Relaxed structures: P-4m2 Si3Ge(112) [diamond structure (110)] on Fd-3m Bi2Sn2O7(110)

2 cells of Si3Ge(112) on 1 of Bi2Sn2O7(110), with [11-1] along [1-10]; the film is strained by −3.0% and −3.2% in the plane and +2.1% along its normal. The learned potential PET-MAD placed the film on the substrate, for up to three pairs of terminations. DFT then relaxed up to 6 Å on each side of the interface, with the rest of the substrate held and the rest of the film rigid, and the same atoms of each slab alone.

The strained slab of P-4m2 Si3Ge(112) [diamond structure (110)] alone (Ge24H8Si72), relaxed in r2SCAN+rVV10:
104
Lattice="7.5026 0 0 0 10.6103 0 0 0 38.4" pbc="T T F"
Ge 3.701 0.444 7.489
Ge 3.856 5.748 7.489
Si 0.005 0.582 7.698
Si 0.145 5.881 7.689
Si 5.549 1.647 8.378
Si 1.896 1.718 8.398
Si 2.058 7.008 8.403
Si 5.718 6.96 8.369
Si 0.034 4.798 9.801
Si 3.736 4.897 9.842
Si 0.114 10.099 9.802
Si 3.827 10.199 9.842
Ge 5.61 3.438 9.905
Si 1.916 3.452 9.935
Ge 5.692 8.739 9.909
Si 2 8.754 9.93
Ge 0.058 0.754 11.851
Si 3.811 0.79 11.87
Si 1.946 2.158 11.899
Si 5.668 2.156 11.923
Ge 0.047 6.061 11.852
Si 3.798 6.095 11.87
Si 1.942 7.466 11.898
Si 5.662 7.458 11.925
Si 5.675 3.443 13.866
Ge 1.938 3.455 13.879
Si 0.027 4.805 13.886
Si 3.833 4.832 13.858
Si 5.675 8.748 13.866
Ge 1.938 8.76 13.879
Si 0.027 10.11 13.886
Si 3.833 10.137 13.858
Si 0.039 0.79 15.845
Si 5.7 2.179 15.837
Si 0.039 6.096 15.845
Si 5.7 7.484 15.837
Ge 3.805 0.802 15.858
Si 1.894 2.152 15.865
Ge 3.805 6.107 15.858
Si 1.894 7.457 15.865
Si 1.906 3.443 17.824
Ge 5.672 3.455 17.837
Si 0.064 4.832 17.815
Si 3.761 4.805 17.844
Si 1.906 8.748 17.824
Ge 5.672 8.76 17.837
Si 0.064 10.137 17.815
Si 3.761 10.11 17.844
Ge 0.036 0.802 19.816
Si 3.773 0.79 19.802
Si 1.931 2.179 19.794
Si 5.628 2.152 19.823
Ge 0.036 6.107 19.816
Si 3.773 6.096 19.802
Si 1.931 7.484 19.794
Si 5.628 7.457 19.823
Si 5.64 3.443 21.781
Ge 1.903 3.455 21.794
Si 3.798 4.832 21.773
Si 7.495 4.805 21.801
Si 5.64 8.748 21.781
Ge 1.903 8.76 21.794
Si 3.798 10.137 21.773
Si 7.495 10.11 21.801
Si 0.004 0.79 23.76
Ge 3.77 0.802 23.773
Si 1.859 2.152 23.78
Si 5.665 2.179 23.752
Si 0.004 6.096 23.76
Ge 3.77 6.107 23.773
Si 1.859 7.457 23.78
Si 5.665 7.484 23.752
Si 1.885 3.439 25.73
Ge 5.648 3.456 25.746
Si 0.042 4.822 25.717
Si 1.885 8.744 25.73
Ge 5.648 8.761 25.746
Si 0.042 10.127 25.717
Si 3.737 4.807 25.758
Si 3.737 10.113 25.758
Ge 0.022 0.783 27.722
Si 3.762 0.79 27.701
Si 1.913 2.175 27.696
Si 5.62 2.154 27.727
Ge 0.022 6.088 27.722
Si 3.762 6.095 27.701
Si 1.913 7.48 27.696
Si 5.62 7.459 27.727
Ge 1.909 3.45 29.693
Si 5.627 3.444 29.669
Si 3.791 4.836 29.666
Si 7.497 4.783 29.702
Si 5.627 8.749 29.669
Ge 1.909 8.755 29.693
Si 3.791 10.141 29.666
Si 7.497 10.088 29.702
H 3.803 0.456 30.838
H 3.803 5.761 30.838
H 7.497 0.416 30.863
H 1.94 2.483 30.886
H 5.595 2.536 30.854
H 7.497 5.721 30.863
H 1.94 7.788 30.886
H 5.595 7.841 30.854
